Relaxed surfaces of LaBi (Fm-3m)

Miller indices refer to the conventional cell with roughly a = 6.6 Å. A slab's termination, or an adsorbate's site, needn't be the most stable one. Unless it was free, the lattice is the bulk crystal's, which may come from another functional.

A (100) slab (5 Bi and 5 La atoms), relaxed in r2SCAN+rVV10:
10
Lattice="4.685 0 0 0 4.685 0 0 0 28.8912" pbc="T T F"
Bi 0 0 7.77
La 2.343 2.343 7.92
La 0 0 11.122
Bi 2.343 2.343 11.147
Bi 0 0 14.446
La 2.343 2.343 14.446
Bi 2.343 2.343 17.744
La 0 0 17.769
La 2.343 2.343 20.971
Bi 0 0 21.121

A (110) slab (14 Bi and 14 La atoms), relaxed in r2SCAN+rVV10:
28
Lattice="6.6256 0 0 0 9.37 0 0 0 32.0376" pbc="T T F"
Bi 3.313 0.003 7.852
La 0 0.004 8.06
Bi 0 2.366 10.141
Bi 0 7.003 10.131
La 3.313 2.216 10.222
La 3.313 7.155 10.216
La 0 4.691 12.438
Bi 3.313 4.687 12.439
La 0 9.363 12.524
Bi 3.313 9.367 12.559
Bi 0 2.353 14.837
La 3.313 2.366 14.861
Bi 0 7.017 14.856
La 3.313 7.004 14.866
La 0 0.024 17.172
Bi 3.313 0.011 17.181
La 0 4.661 17.177
Bi 3.313 4.675 17.201
Bi 0 7.03 19.479
La 3.313 7.035 19.514
Bi 0 2.34 19.598
La 3.313 2.337 19.6
La 0 4.812 21.815
La 0 9.243 21.821
Bi 3.313 0.024 21.907
Bi 3.313 4.661 21.897
La 3.313 7.023 23.977
Bi 0 7.025 24.186

A (310) slab (30 Bi and 30 La atoms), relaxed in r2SCAN+rVV10:
60
Lattice="6.6256 0 0 0 20.952 0 0 0 31.354" pbc="T T F"
Bi 3.313 0.132 7.788
La 0 0.238 7.978
Bi 0 13.695 8.784
Bi 0 3.244 8.87
La 3.313 3.152 9.01
La 3.313 13.802 8.978
Bi 3.313 6.293 9.918
Bi 3.313 16.789 9.875
La 0 16.681 10.021
La 0 6.266 10.073
Bi 0 9.391 10.904
Bi 0 19.892 10.919
La 3.313 19.912 10.864
La 3.313 9.316 11.071
La 0 12.532 11.871
Bi 3.313 12.538 11.927
La 0 2.099 12.042
Bi 3.313 2.089 12.056
La 3.313 15.727 13.047
Bi 0 5.221 13.125
La 3.313 5.219 13.106
Bi 0 15.698 13.071
La 0 8.406 14.088
Bi 3.313 8.379 14.14
La 0 18.847 14.113
Bi 3.313 18.863 14.081
Bi 0 11.548 15.099
La 3.313 11.547 15.108
Bi 0 1.039 15.169
La 3.313 1.04 15.166
La 0 4.167 16.246
La 0 14.674 16.188
Bi 3.313 14.675 16.185
Bi 3.313 4.166 16.255
Bi 0 7.335 17.214
La 3.313 17.819 17.241
La 3.313 7.308 17.266
Bi 0 17.803 17.274
La 0 10.495 18.248
Bi 3.313 10.493 18.229
Bi 3.313 0.016 18.283
La 0 20.939 18.307
Bi 0 13.625 19.299
La 3.313 13.615 19.312
Bi 0 3.176 19.427
La 3.313 3.182 19.483
La 0 6.398 20.283
Bi 3.313 16.774 20.435
Bi 3.313 6.323 20.45
La 0 16.754 20.49
La 3.313 9.448 21.281
La 3.313 19.985 21.333
Bi 0 9.421 21.436
Bi 0 19.877 21.479
La 0 12.562 22.344
La 0 1.913 22.376
Bi 3.313 12.47 22.484
Bi 3.313 2.019 22.57
La 3.313 15.476 23.376
Bi 0 15.582 23.566

A (310) slab (15 Bi and 15 La atoms), relaxed in r2SCAN+rVV10:
30
Lattice="6.6256 0 0 0 10.476 0 0 0 30.3064" pbc="T T F"
Bi 3.313 4.292 7.761
La 0 4.401 7.941
Bi 0 7.402 8.844
La 3.313 7.311 8.998
Bi 3.313 10.432 9.896
La 0 10.392 10.05
La 3.313 3.112 10.841
Bi 0 3.125 10.887
La 0 6.276 12.023
Bi 3.313 6.26 12.041
Bi 0 9.414 13.105
La 3.313 9.426 13.081
La 0 2.11 14.074
Bi 3.313 2.109 14.068
Bi 0 5.238 15.153
La 3.313 5.238 15.153
La 0 8.366 16.233
Bi 3.313 8.367 16.238
Bi 0 1.062 17.202
La 3.313 1.05 17.225
La 0 4.2 18.283
Bi 3.313 4.216 18.266
Bi 0 7.351 19.419
La 3.313 7.364 19.466
La 0 0.084 20.256
Bi 3.313 0.044 20.41
La 3.313 3.165 21.308
Bi 0 3.074 21.463
La 0 6.075 22.365
Bi 3.313 6.184 22.545

A (210) slab (11 Bi and 11 La atoms), relaxed in r2SCAN+rVV10:
22
Lattice="6.6256 0 0 -3.3128 7.4077 0 0 0 30.4553" pbc="T T F"
Bi 3.313 0.059 7.778
La 0 0.135 7.991
Bi 0 2.977 9.276
La 3.313 2.851 9.409
La 0 5.922 10.694
Bi 3.313 5.899 10.747
La 0 1.491 12.277
Bi 3.313 1.469 12.297
Bi 0 4.457 13.725
La 3.313 4.441 13.756
Bi 0 0 15.228
La 3.313 0 15.228
La 0 2.966 16.699
Bi 3.313 2.95 16.73
Bi 0 5.939 18.158
La 3.313 5.916 18.179
Bi 0 1.509 19.708
La 3.313 1.485 19.762
La 0 4.557 21.046
Bi 3.313 4.43 21.179
La 3.313 7.272 22.464
Bi 0 7.348 22.677

A (511) slab (24 Bi and 24 La atoms), relaxed in r2SCAN+rVV10:
48
Lattice="9.37 0 0 -2.3425 12.172 0 0 0 30.9412" pbc="T T F"
Bi 4.688 1.24 7.85
La 2.504 3.33 8.606
La 6.865 3.338 8.603
Bi 0.007 5.424 9.003
Bi 4.679 5.572 9.104
La 2.319 7.701 9.852
La 7.052 7.677 9.879
Bi -0.026 9.903 10.35
Bi 4.716 9.891 10.317
La 2.348 12.166 10.82
La 7.024 12.047 11.132
Bi 2.311 2.222 11.621
Bi 7.061 2.229 11.615
La -0.002 4.497 12.254
La 4.687 4.503 12.321
Bi 2.343 6.751 12.938
Bi 7.026 6.745 12.963
La 4.666 9.034 13.535
La 0.016 9.016 13.584
Bi 2.343 11.291 14.162
Bi 7.025 11.268 14.227
La 2.361 1.354 14.817
La 7.009 1.353 14.815
Bi 0.003 3.606 15.47
Bi 4.682 3.607 15.471
La 2.324 5.859 16.124
La 7.046 5.86 16.127
Bi 4.688 8.118 16.715
Bi -0.001 8.094 16.779
La 2.326 10.369 17.357
La 7.046 10.351 17.407
Bi 2.342 0.462 18.003
Bi 7.029 0.468 17.978
La -0.002 2.711 18.62
La 4.687 2.717 18.688
Bi 2.374 4.991 19.32
Bi 6.994 4.984 19.326
La 4.689 7.338 19.81
La -0.005 7.22 20.121
Bi 2.369 9.483 20.591
Bi 6.996 9.494 20.624
La 0.023 11.684 21.089
La 4.661 11.708 21.062
Bi 0.006 1.641 21.837
Bi 4.678 1.789 21.938
La 2.181 3.883 22.336
La 7.19 3.875 22.338
Bi -0.003 5.974 23.092
